Relaxed crystal structures

Gd2PdAl6Si4 (R-3m), relaxed in r2SCAN:
{"group": "R-3m", "cell": {"a": 4.144, "c": 51.252}, "sites": [["Gd", "6c", 0, 0, 0.4335], ["Pd", "3a", 0, 0, 0], ["Al", "6c", 0, 0, 0.0494], ["Al", "6c", 0, 0, 0.1847], ["Al", "6c", 0, 0, 0.318], ["Si", "6c", 0, 0, 0.1353], ["Si", "6c", 0, 0, 0.267]]}
